Relaxed point defects in AgLiAl2Zn4O8 (Pc)

Each is one defect in a periodic cell, named by the atoms that it adds and removes. Nearby atoms may have rearranged, and its site needn't be the most stable one. Unless it was free, the lattice is the bulk crystal's, which may come from another functional.

Al in place of one O atom (Ag4Al9Li4O31Zn16, charge -3), loosely relaxed in r2SCAN:
64
Lattice="8.1947 -5.6044 0.144 -8.1947 -5.6044 -0.144 1.7309 -5.6044 -8.0605" pbc="T T T"
Al -2.321 -10.226 -8.085
Al 0.252 -7.962 -7.765
O 0.263 -12.892 -7.582
O -3.802 -9.327 -7.626
O 4.258 -9.359 -7.532
Ag 0.515 -15.227 -7.086
Li 4.61 -7.407 -7.116
Li 4.632 -12.992 -7.035
Ag 0.66 -10.067 -6.866
O 2.875 -12.131 -6.623
O 3.079 -6.327 -6.587
O -1.626 -10.518 -6.49
O 6.602 -10.323 -6.517
Zn -0.776 -6.507 -6.227
Zn -4.766 -10.114 -6.102
Zn -0.825 -12.236 -5.981
Zn 3.361 -10.255 -6.042
O -6.379 -9.222 -5.382
O -2.456 -7.391 -5.393
Zn 2.001 -7.397 -5.266
O 5.66 -7.434 -5.267
Zn -1.987 -9.264 -5.067
Zn 2.156 -12.949 -4.962
O 1.956 -9.347 -4.986
Zn 6.088 -9.311 -4.918
O 0.604 -6.104 -4.713
O 0.566 -11.9 -4.617
O 4.559 -10.454 -4.456
O -3.642 -10.307 -4.526
Al -3.223 -6.487 -4.108
Al 4.792 -6.429 -4.056
Al 0.894 -4.517 -4.017
Al 0.9 -10.305 -3.932
O -4.681 -7.38 -3.688
O -0.726 -3.899 -3.705
O -0.697 -9.632 -3.579
O 3.284 -7.254 -3.627
Li 3.511 -9.293 -3.229
Li -4.498 -9.276 -3.119
Ag -0.278 -7.427 -3.106
O 2.027 -10.365 -2.59
O -2.302 -6.409 -2.616
O 5.675 -6.358 -2.559
O 1.97 -4.509 -2.618
Ag 7.478 -7.756 -2.065
Zn -5.33 -6.408 -2.132
Zn 2.342 -6.38 -2.119
Zn -1.639 -10.392 -1.997
Zn -1.731 -4.59 -1.945
O -3.631 -3.865 -1.602
O -3.274 -9.338 -1.357
O 1.046 -7.605 -1.21
O 1.469 -1.746 -1.147
Zn 1.518 -9.424 -0.998
Zn -2.765 -7.46 -1.019
Zn 4.941 -7.47 -1.031
O -0.113 -5.244 -0.962
Zn 1.118 -3.682 -0.925
O -0.083 -10.517 -0.741
O -4.272 -6.33 -0.477
O 3.49 -6.22 -0.514
Al 0.139 -6.69 -0.023
Al 3.98 -4.619 0.031
Al 0.404 -0.875 -0.039

Al in place of one O atom (Ag4Al9Li4O31Zn16, charge +4, atomic moments summing to 0.6 μB), loosely relaxed in r2SCAN:
64
Lattice="8.1947 -5.6044 0.144 -8.1947 -5.6044 -0.144 1.7309 -5.6044 -8.0605" pbc="T T T"
Al 1.768 -12.097 -7.971
Al 1.838 -6.631 -7.969
Li 4.23 -7.818 -7.798
O -3.828 -9.702 -7.611
O 4.254 -9.605 -7.579
O 0.278 -7.376 -7.608
O 0.172 -12.744 -7.504
Ag 0.551 -14.93 -7.13
Li 4.658 -13.003 -6.982
Ag 0.064 -9.591 -6.823
Al -3.256 -11.471 -6.688
O 2.888 -12.116 -6.602
O 3.138 -6.437 -6.645
O 6.786 -10.361 -6.544
Zn -5.13 -9.963 -6.131
Zn -0.765 -6.522 -6.117
Zn 3.396 -10.307 -5.968
Zn -0.482 -12.012 -5.814
O 5.81 -7.212 -5.451
O -2.378 -7.439 -5.359
O -6.511 -9.153 -5.238
O -3.418 -10.545 -5.068
O 1.904 -9.327 -5.08
Zn 2.258 -12.923 -5
Zn 6.179 -9.35 -5.018
Zn -1.785 -9.249 -4.991
Zn 2.22 -7.418 -5.022
O 0.744 -6.191 -4.872
O 4.643 -10.456 -4.438
O 0.785 -11.831 -4.29
Al -3.198 -6.516 -4.05
Al 5 -6.486 -3.959
Al 0.883 -4.673 -3.989
Al 1.061 -10.158 -3.778
O -0.753 -4.097 -3.663
O -4.691 -7.404 -3.624
O 3.508 -7.298 -3.555
O -0.566 -9.537 -3.44
Li 3.833 -9.185 -3.267
Ag -0.242 -7.253 -3.085
Li -4.56 -9.256 -2.971
Ag 7.71 -7.648 -2.746
O 1.995 -4.751 -2.605
O -2.348 -6.481 -2.508
O 5.894 -6.354 -2.486
Zn -5.968 -6.72 -2.419
O 2.247 -10.261 -2.253
Zn -1.685 -10.233 -1.971
Zn 2.596 -6.545 -1.952
Zn -1.684 -4.709 -2.011
O -3.344 -3.69 -1.594
O -3.338 -9.339 -1.349
O 0.975 -7.415 -1.12
Al -4.666 -4.633 -1.013
Zn 1.209 -3.974 -1.004
O 1.091 -1.981 -1.041
Zn -2.867 -7.463 -0.923
Zn 5.38 -7.474 -0.884
Zn 0.995 -9.261 -0.824
O -0.234 -10.688 -0.662
O -0.398 -4.891 -0.523
O 3.792 -6.429 -0.394
O -4.444 -6.285 -0.309
Al 4.07 -4.742 0.065

Al in place of one O atom (Ag4Al9Li4O31Zn16, charge -2, atomic moments summing to 0.6 μB), loosely relaxed in r2SCAN:
64
Lattice="8.1947 -5.6044 0.144 -8.1947 -5.6044 -0.144 1.7309 -5.6044 -8.0605" pbc="T T T"
Al -2.368 -10.248 -8.1
Al 0.222 -7.87 -7.749
O 0.238 -12.877 -7.582
O -3.833 -9.346 -7.64
O 4.255 -9.368 -7.531
Ag 0.515 -15.2 -7.083
Li 4.639 -7.44 -7.083
Li 4.613 -13.001 -7.031
Ag 0.727 -10.006 -6.849
O 2.866 -12.119 -6.618
O -1.503 -10.411 -6.574
O 3.104 -6.348 -6.593
O 6.601 -10.324 -6.519
Zn -0.834 -6.501 -6.166
Zn -4.789 -10.125 -6.105
Zn -0.811 -12.196 -5.989
Zn 3.416 -10.275 -6.015
O -6.374 -9.221 -5.375
O -2.488 -7.402 -5.391
Zn 2.024 -7.395 -5.252
O 5.687 -7.409 -5.287
Zn -1.999 -9.27 -5.067
Zn 2.148 -12.946 -4.958
O 1.941 -9.361 -5.026
Zn 6.106 -9.292 -4.931
O 0.614 -6.103 -4.73
O 0.567 -11.887 -4.616
O -3.622 -10.328 -4.558
O 4.583 -10.444 -4.423
Al -3.23 -6.495 -4.094
Al 4.808 -6.442 -4.058
Al 0.896 -4.522 -4.025
Al 0.906 -10.303 -3.924
O -4.692 -7.378 -3.683
O -0.723 -3.909 -3.702
O -0.696 -9.634 -3.591
O 3.306 -7.283 -3.628
Li 3.552 -9.293 -3.188
Ag -0.27 -7.434 -3.151
Li -4.504 -9.291 -3.134
O 2.032 -10.32 -2.576
O -2.297 -6.441 -2.607
O 5.693 -6.367 -2.565
O 1.956 -4.552 -2.615
Zn -5.335 -6.389 -2.145
Zn 2.352 -6.417 -2.126
Zn -1.651 -10.383 -2.013
Ag 7.456 -7.789 -2.035
Zn -1.732 -4.625 -2.011
O -3.577 -3.879 -1.563
O -3.283 -9.355 -1.365
O 0.99 -7.567 -1.215
O 1.455 -1.761 -1.213
Zn 1.44 -9.398 -0.989
Zn -2.791 -7.48 -1.01
Zn 4.936 -7.466 -1.044
Zn 1.169 -3.692 -0.956
O -0.184 -5.156 -0.836
O -0.113 -10.57 -0.734
O -4.304 -6.348 -0.461
O 3.48 -6.238 -0.514
Al 0.468 -0.901 -0.05
Al 0.11 -6.669 0
Al 3.979 -4.635 0.027

Al in place of one Li atom (Ag4Al9Li3O32Zn16, charge +2), loosely relaxed in r2SCAN:
64
Lattice="8.1947 -5.6044 0.144 -8.1947 -5.6044 -0.144 1.7309 -5.6044 -8.0605" pbc="T T T"
Al 1.767 -6.519 -8.035
O 0.151 -12.781 -7.706
O -3.89 -9.423 -7.689
O 0.155 -7.159 -7.686
O 4.275 -9.406 -7.535
Li 4.535 -13.057 -7.075
Ag 0.528 -9.344 -7.088
Ag 0.577 -14.902 -6.978
Li 4.535 -7.445 -7.046
O 2.843 -12.102 -6.641
O -1.501 -10.377 -6.639
O 6.731 -10.27 -6.584
O 2.856 -6.485 -6.627
Zn -4.807 -10.299 -6.217
Zn -0.804 -12.125 -6.078
Zn -0.809 -6.439 -6.117
Zn 3.38 -10.297 -6.005
O -2.44 -7.424 -5.454
O -6.243 -9.334 -5.262
O 5.719 -7.398 -5.259
O 1.838 -9.343 -5.212
Zn 2.13 -13.017 -5.084
Zn -1.964 -9.284 -5.132
Zn 6.098 -9.33 -4.966
Zn 2.141 -7.437 -5.048
O 0.619 -11.887 -4.717
O 0.628 -6.229 -4.749
O 4.559 -10.51 -4.427
O -3.678 -10.356 -4.411
Al -3.243 -6.565 -4.122
Al 0.918 -10.287 -4.032
Al 0.909 -4.659 -4.023
Al 4.904 -6.532 -3.939
O -0.707 -9.662 -3.673
O -0.711 -4.055 -3.695
O -4.691 -7.607 -3.608
O 3.399 -7.356 -3.515
Al -4.533 -9.365 -3.172
Ag -0.283 -7.484 -3.053
Li 3.669 -9.371 -3.04
Ag 7.825 -7.518 -2.864
O 1.989 -10.345 -2.613
O -2.328 -6.509 -2.638
O 2.112 -4.586 -2.613
O 5.825 -6.451 -2.457
Zn -1.598 -10.362 -2.075
Zn -5.694 -6.492 -2.077
Zn -1.696 -4.717 -2.093
Zn 2.525 -6.591 -1.95
O -3.536 -9.385 -1.612
O -3.313 -3.788 -1.395
O 0.986 -7.491 -1.171
O 0.968 -1.847 -1.169
Zn -2.914 -7.455 -1.052
Zn 1.309 -9.398 -1.009
Zn 5.266 -7.495 -0.89
Zn 1.213 -3.74 -0.903
O -0.24 -4.98 -0.771
O -0.265 -10.521 -0.673
O -4.479 -6.369 -0.55
O 3.701 -6.347 -0.407
Al -4.137 -4.686 -0.085
Al 0.044 -6.547 -0.004
Al 4.003 -4.671 0.036

Al in place of one Ag atom (Ag3Al9Li4O32Zn16, charge +2), loosely relaxed in r2SCAN:
64
Lattice="8.1947 -5.6044 0.144 -8.1947 -5.6044 -0.144 1.7309 -5.6044 -8.0605" pbc="T T T"
Al 1.756 -12.107 -7.972
Al 1.816 -6.635 -8.035
O 0.125 -12.725 -7.719
O -3.865 -9.45 -7.687
O 0.312 -7.64 -7.591
O 4.316 -9.459 -7.526
Li 4.52 -13.079 -7.053
Al 0.493 -9.371 -7.09
Li 4.562 -7.467 -7.079
Ag 0.572 -14.865 -7.034
O -1.121 -10.09 -6.778
O 2.833 -12.119 -6.577
O 2.861 -6.566 -6.618
O 6.785 -10.4 -6.538
Zn -4.822 -10.344 -6.184
Zn -0.798 -12.174 -6.083
Zn 3.411 -10.338 -6.024
Zn -0.821 -6.532 -6.05
O 1.496 -9.374 -5.566
O -2.465 -7.44 -5.426
O -6.32 -9.389 -5.306
O 5.771 -7.445 -5.31
Zn -2.099 -9.329 -5.079
Zn 2.158 -13.075 -4.977
Zn 6.148 -9.369 -4.976
Zn 2.152 -7.478 -5.033
O 0.597 -11.904 -4.743
O 0.611 -6.324 -4.744
O -3.585 -10.508 -4.64
O 4.545 -10.448 -4.444
Al 0.843 -10.298 -4.081
Al -3.287 -6.53 -4.109
Al 4.921 -6.576 -3.988
Al 0.909 -4.736 -4.02
O -0.754 -9.674 -3.685
O -0.707 -4.095 -3.672
O -4.764 -7.383 -3.616
O 3.416 -7.444 -3.543
Li -4.548 -9.388 -3.198
Li 3.701 -9.368 -3.004
Ag -0.327 -7.542 -2.978
Ag 7.868 -7.539 -2.851
O 1.941 -10.241 -2.682
O -2.322 -6.46 -2.633
O 5.852 -6.502 -2.493
O 1.913 -4.794 -2.549
Zn -1.68 -10.338 -2.06
Zn -5.651 -6.443 -2.116
Zn -1.665 -4.715 -2.094
Zn 2.539 -6.584 -1.963
O -3.317 -9.402 -1.404
O -3.258 -3.774 -1.406
O 1.045 -1.886 -1.18
Zn -2.952 -7.499 -1.091
O 0.948 -7.431 -1.104
Zn 1.244 -9.404 -0.983
Zn 1.358 -3.782 -1
Zn 5.269 -7.489 -0.94
O -0.296 -10.658 -0.654
O -4.443 -6.311 -0.505
O 3.748 -6.393 -0.39
O -0.393 -4.726 -0.308
Al -4.079 -4.639 -0.085
Al 4.078 -4.703 0.058

Al in place of one Zn atom (Ag4Al9Li4O32Zn15, charge +1), relaxed in r2SCAN:
64
Lattice="8.1947 -5.6044 0.144 -8.1947 -5.6044 -0.144 1.7309 -5.6044 -8.0605" pbc="T T T"
Al 1.81 -12.11 -8.04
Al 1.787 -6.583 -8.042
O 0.18 -12.708 -7.721
O 4.207 -9.506 -7.702
O -3.906 -9.425 -7.684
O 0.154 -7.154 -7.684
Ag 0.565 -14.905 -7.076
Li 4.557 -13.069 -7.057
Ag 0.457 -9.29 -6.964
Li 4.552 -7.431 -7.042
O -1.495 -10.368 -6.653
O 2.874 -12.106 -6.627
O 2.858 -6.524 -6.634
O 6.703 -10.3 -6.518
Zn -4.802 -10.312 -6.157
Zn -0.8 -12.115 -6.087
Zn -0.794 -6.459 -6.07
Zn 3.404 -10.321 -5.99
O -2.424 -7.419 -5.406
O -6.327 -9.346 -5.312
O 5.738 -7.434 -5.28
O 1.882 -9.343 -5.191
Zn -2.073 -9.333 -5.088
Zn 2.193 -13.038 -5.027
Zn 2.155 -7.423 -5.019
Zn 6.15 -9.323 -4.91
O 0.644 -11.874 -4.753
O 0.633 -6.235 -4.69
O -3.63 -10.46 -4.563
O 4.59 -10.453 -4.433
Al -3.256 -6.524 -4.097
Al 0.928 -10.29 -4.024
Al 4.919 -6.531 -3.962
Al 0.919 -4.647 -3.987
O -0.702 -9.685 -3.685
O -4.747 -7.387 -3.638
O -0.695 -4.026 -3.622
O 3.415 -7.363 -3.494
Li -4.492 -9.335 -3.192
Li 3.664 -9.363 -3.036
Ag -0.345 -7.543 -3.025
Ag 7.884 -7.433 -2.903
O 1.977 -10.341 -2.589
O -2.314 -6.443 -2.611
O 5.861 -6.487 -2.479
O 1.927 -4.581 -2.47
Zn -1.65 -10.329 -2.062
Zn -5.669 -6.526 -2.122
Zn 2.541 -6.523 -1.964
Zn -1.66 -4.696 -2.03
O -3.292 -9.381 -1.394
O -3.298 -3.794 -1.374
O 0.989 -7.447 -1.172
Zn -2.919 -7.473 -1.061
O 0.98 -2.069 -1.111
Zn 1.292 -9.375 -0.997
Al 1.295 -3.813 -0.98
Zn 5.272 -7.494 -0.907
O -0.209 -10.61 -0.721
O -0.112 -4.845 -0.66
O -4.505 -6.372 -0.544
O 3.724 -6.362 -0.401
Al -4.156 -4.69 -0.08
Al 4.072 -4.689 0.04

Li in place of one Zn atom (Ag10Al20Li11O80Zn39, charge -1), relaxed in r2SCAN:
160
Lattice="6.4638 5.6044 8.2045 9.9256 0 -7.9165 -8.1947 11.2087 -0.144" pbc="T T T"
O 4.298 7.395 -7.538
Ag 8.75 1.911 -6.891
O 2.851 10.317 -6.629
O 6.728 6.474 -6.509
Zn 3.398 6.518 -6.005
Zn 3.411 12.123 -5.997
Zn 7.403 4.715 -5.929
O 5.757 3.781 -5.269
O 5.755 9.376 -5.268
O 1.86 7.477 -5.188
O 10.06 1.864 -5.03
Zn 2.178 9.389 -5.022
Zn 6.134 1.875 -4.933
Zn 10.384 3.78 -4.864
Zn 6.137 7.474 -4.931
O 0.628 10.544 -4.722
O 8.825 4.935 -4.573
O 4.577 6.353 -4.425
O 4.586 11.944 -4.418
Al 4.924 4.676 -3.956
Al 0.916 6.532 -4.018
Al 4.926 10.273 -3.956
Al 0.923 12.132 -4.003
Al 9.121 6.523 -3.86
O -0.709 7.15 -3.671
O 7.492 1.541 -3.517
O 3.435 3.824 -3.503
O 7.493 7.139 -3.519
O 3.436 9.416 -3.497
O 11.622 3.819 -3.33
Li 3.668 1.853 -3.037
Li 3.665 7.444 -3.031
Ag -0.324 9.304 -3.006
Li 3.672 13.057 -3.039
Ag 7.873 9.292 -2.861
Ag 7.87 3.699 -2.846
O 1.976 6.499 -2.599
O -2.327 10.343 -2.624
O 1.985 12.101 -2.581
O 5.865 4.734 -2.482
O 5.864 10.323 -2.473
O 10.187 6.508 -2.442
Zn -1.666 6.495 -2.053
Zn 2.531 4.694 -1.967
Zn 2.536 10.299 -1.965
Zn -1.672 12.113 -2.038
Zn 6.532 6.486 -1.886
Zn 6.529 12.092 -1.914
Zn 10.734 4.704 -1.817
O -3.309 7.429 -1.387
O 4.877 7.419 -1.252
O 4.88 1.831 -1.244
O 0.981 3.741 -1.159
O 0.993 9.343 -1.154
O 4.889 13.022 -1.236
O 13.093 7.428 -1.092
Zn -2.932 9.34 -1.056
Zn 1.31 1.83 -0.992
O 9.207 3.746 -1.009
Zn 1.308 7.427 -0.987
O 9.193 9.346 -1.004
Zn 1.287 13.043 -0.979
Zn 5.283 3.75 -0.864
Zn 5.275 9.309 -0.901
Zn 9.485 13.042 -0.856
Zn 5.269 14.932 -0.92
Zn 9.503 7.432 -0.834
O -0.245 6.27 -0.697
O -0.25 11.875 -0.679
O 7.968 6.28 -0.548
O -4.489 10.46 -0.547
O 7.949 11.871 -0.547
O 3.699 4.858 -0.403
O 3.72 10.45 -0.387
O 11.922 4.861 -0.235
O 11.913 10.462 -0.246
Al -4.138 6.536 -0.074
Al -4.138 12.139 -0.078
Al 0.058 4.683 0.022
Al 0.051 10.286 0.02
Al 4.062 6.523 0.085
Al 4.058 12.129 0.074
Al 8.243 4.681 0.167
Al 12.263 6.538 0.222
Al 8.246 10.284 0.166
Al 8.248 15.889 0.152
O -1.57 4.066 0.368
O -1.572 9.658 0.363
O 2.569 1.785 0.53
O 6.643 4.063 0.481
O 2.56 7.39 0.528
O 6.633 9.648 0.51
O 2.572 12.988 0.533
O 6.625 15.269 0.506
O 10.778 7.4 0.68
Li -5.393 9.366 0.844
Ag -1.183 7.505 1.029
Li 2.805 9.349 1
Ag -1.223 13.19 1.038
Li 2.804 14.963 0.991
Li 2.855 3.769 1.057
Li 10.999 9.366 1.142
Ag 6.956 7.448 1.214
Ag 6.996 13.114 1.164
O 1.118 4.711 1.441
O 1.121 10.309 1.438
O -3.2 12.062 1.405
O 4.989 6.46 1.545
O 9.34 4.71 1.571
O 9.318 10.322 1.58
O 5 12.062 1.554
O 13.205 6.477 1.703
Zn -2.528 10.321 1.981
Li 5.673 4.736 2.088
Zn 1.688 6.504 2.07
Zn 5.66 10.287 2.119
Zn 1.659 12.117 2.059
Zn 5.669 15.919 2.122
Zn 9.853 6.507 2.199
O 3.958 3.757 2.78
O 4.022 9.367 2.796
O 4.028 14.984 2.789
O 0.132 7.465 2.88
O 0.135 13.061 2.882
O 8.345 7.486 3.025
Zn 0.444 9.375 3.042
Zn -3.79 13.126 2.96
Zn 0.4 14.997 3.025
Zn 4.428 7.429 3.102
Zn 4.397 13.076 3.117
Zn 8.632 9.389 3.184
O -1.103 10.533 3.339
O 7.111 4.969 3.453
O 7.088 10.554 3.466
O 2.849 11.945 3.638
O 2.843 6.344 3.66
O 11.048 6.349 3.782
Al -0.814 12.127 4.049
Al 3.203 4.653 4.089
Al 3.196 10.267 4.098
Al 3.19 15.879 4.1
Al 7.39 6.523 4.181
O -2.439 12.734 4.399
O 5.772 7.162 4.55
O 1.707 9.415 4.567
O 1.707 15.018 4.552
Ag -2.025 14.94 4.921
Li 1.948 7.444 5.029
Li 1.928 13.053 5.014
Ag 6.141 9.309 5.183
O 0.253 12.095 5.472
O 4.14 4.719 5.583
O 8.455 6.509 5.615
O 4.128 10.343 5.584
Zn 4.806 6.479 6.136
Zn 0.801 10.297 6.09
Zn 0.783 15.903 6.068
O -0.761 14.944 6.886
Zn 3.545 9.331 7.154
O 6.221 6.273 7.514

One Ag vacancy (Ag9Al20Li10O80Zn40, charge -1), relaxed in r2SCAN:
159
Lattice="6.4638 5.6044 8.2045 9.9256 0 -7.9165 -8.1947 11.2087 -0.144" pbc="T T T"
O 4.296 7.396 -7.537
Ag 8.743 1.916 -6.88
O 2.855 10.322 -6.614
O 6.723 6.472 -6.512
Zn 3.405 6.52 -5.998
Zn 3.418 12.125 -5.994
Zn 7.397 4.714 -5.936
O 5.756 3.779 -5.266
O 5.768 9.396 -5.272
O 1.865 7.475 -5.174
O 10.059 1.863 -5.028
Zn 2.175 9.391 -5.008
Zn 6.135 1.871 -4.916
Zn 10.372 3.776 -4.868
Zn 6.143 7.496 -4.941
O 0.626 10.544 -4.71
O 8.822 4.933 -4.58
O 4.59 6.354 -4.418
O 4.596 11.961 -4.416
Al 4.928 4.674 -3.951
Al 0.918 6.531 -4.006
Al 4.935 10.284 -3.96
Al 0.92 12.133 -3.991
Al 9.117 6.519 -3.861
O -0.708 7.153 -3.673
O 7.488 1.538 -3.507
O 3.434 3.823 -3.504
O 7.49 7.133 -3.519
O 3.443 9.427 -3.491
O 11.634 3.82 -3.346
Li 3.669 1.849 -3.032
Li 3.672 7.452 -3.031
Ag -0.337 9.308 -2.986
Li 3.673 13.055 -3.031
Ag 7.875 3.691 -2.851
Ag 7.875 9.295 -2.868
O 1.985 6.498 -2.586
O -2.335 10.355 -2.624
O 1.987 12.112 -2.575
O 5.86 4.719 -2.466
O 5.869 10.335 -2.472
O 10.18 6.495 -2.439
Zn -1.671 6.504 -2.056
Zn 2.554 4.696 -1.96
Zn 2.526 10.311 -1.961
Zn -1.656 12.117 -1.977
Zn 6.534 6.472 -1.899
Zn 6.535 12.101 -1.914
Zn 10.724 4.689 -1.813
O -3.315 7.432 -1.392
O 4.858 1.828 -1.277
O 1 3.74 -1.155
O 4.892 7.422 -1.234
O 4.895 13.037 -1.234
O 13.085 7.433 -1.092
Zn -2.924 9.346 -1.054
O 0.995 9.349 -1.143
Zn 1.325 1.825 -0.983
O 9.2 3.736 -1.004
Zn 1.302 7.44 -0.982
O 9.189 9.337 -1
Zn 5.324 3.689 -0.853
Zn 5.266 9.329 -0.909
Zn 1.249 13.025 -0.946
Zn 9.499 13.038 -0.871
Zn 5.27 14.94 -0.904
Zn 9.485 7.417 -0.833
O -0.242 6.268 -0.702
O -0.261 11.887 -0.653
O 7.952 6.244 -0.542
O -4.475 10.475 -0.535
O 7.956 11.876 -0.545
O 3.732 4.846 -0.387
O 3.719 10.461 -0.384
O 11.901 10.467 -0.256
O 11.917 4.864 -0.236
Al -4.141 6.539 -0.079
Al -4.101 12.158 -0.065
Al 0.057 4.682 0.014
Al 0.042 10.312 0.028
Al 4.066 6.52 0.078
Al 4.056 12.142 0.076
Al 8.231 4.64 0.18
Al 12.255 6.542 0.223
Al 8.25 10.288 0.166
Al 8.256 15.898 0.169
O -1.571 4.067 0.357
O -1.566 9.638 0.36
O 2.579 1.792 0.536
O 6.646 3.992 0.538
O 2.576 7.384 0.534
O 6.628 9.661 0.511
O 2.576 13 0.535
O 6.63 15.28 0.513
O 10.766 7.397 0.678
Li -5.382 9.376 0.849
Li 2.815 3.757 1
Ag -1.184 7.506 1.029
Li 2.795 9.364 0.995
Li 2.796 14.966 0.997
Li 10.995 9.366 1.139
Ag 7.002 7.496 1.159
Ag 7.011 13.122 1.169
O 1.12 4.709 1.438
O 1.122 10.304 1.442
O -3.144 12.119 1.382
O 9.319 4.712 1.584
O 5.005 6.451 1.559
O 9.315 10.321 1.587
O 5.007 12.081 1.553
O 13.198 6.482 1.704
Zn -2.51 10.393 1.945
Zn 1.586 12.148 2.037
Zn 5.691 4.652 2.095
Zn 1.669 6.511 2.064
Zn 5.663 10.317 2.123
Zn 5.668 15.927 2.135
Zn 9.849 6.504 2.2
O 4.021 3.784 2.798
O 4.023 9.378 2.788
O 0.069 13.074 2.807
O 4.025 14.995 2.793
O 0.133 7.461 2.886
Zn -3.748 13.082 2.927
O 8.317 7.474 3.022
Zn 0.431 9.383 3.037
Zn 0.397 14.941 2.999
Zn 4.408 7.468 3.116
Zn 4.38 13.083 3.116
Zn 8.63 9.383 3.189
O -1.115 10.529 3.343
O 7.084 4.943 3.487
O 7.086 10.548 3.482
O 2.85 6.351 3.646
O 2.831 11.953 3.616
O 11.035 6.355 3.777
Al -0.822 12.148 3.992
Al 3.199 4.673 4.106
Al 3.182 10.283 4.088
Al 3.182 15.888 4.104
Al 7.381 6.525 4.193
O -2.444 12.75 4.396
O 5.758 7.153 4.543
O 1.69 15.031 4.544
O 1.704 9.416 4.561
Li 1.933 7.45 5.028
Li 1.915 13.06 4.994
Ag -2.052 14.898 5.044
Ag 6.135 9.307 5.201
O 0.237 12.104 5.44
O 4.136 4.741 5.59
O 8.445 6.502 5.612
O 4.126 10.348 5.572
Zn 0.785 10.311 6.074
Zn 0.814 15.911 6.085
Zn 4.805 6.498 6.159
O -0.733 14.956 6.91
Zn 3.532 9.341 7.143
O 6.227 6.279 7.519
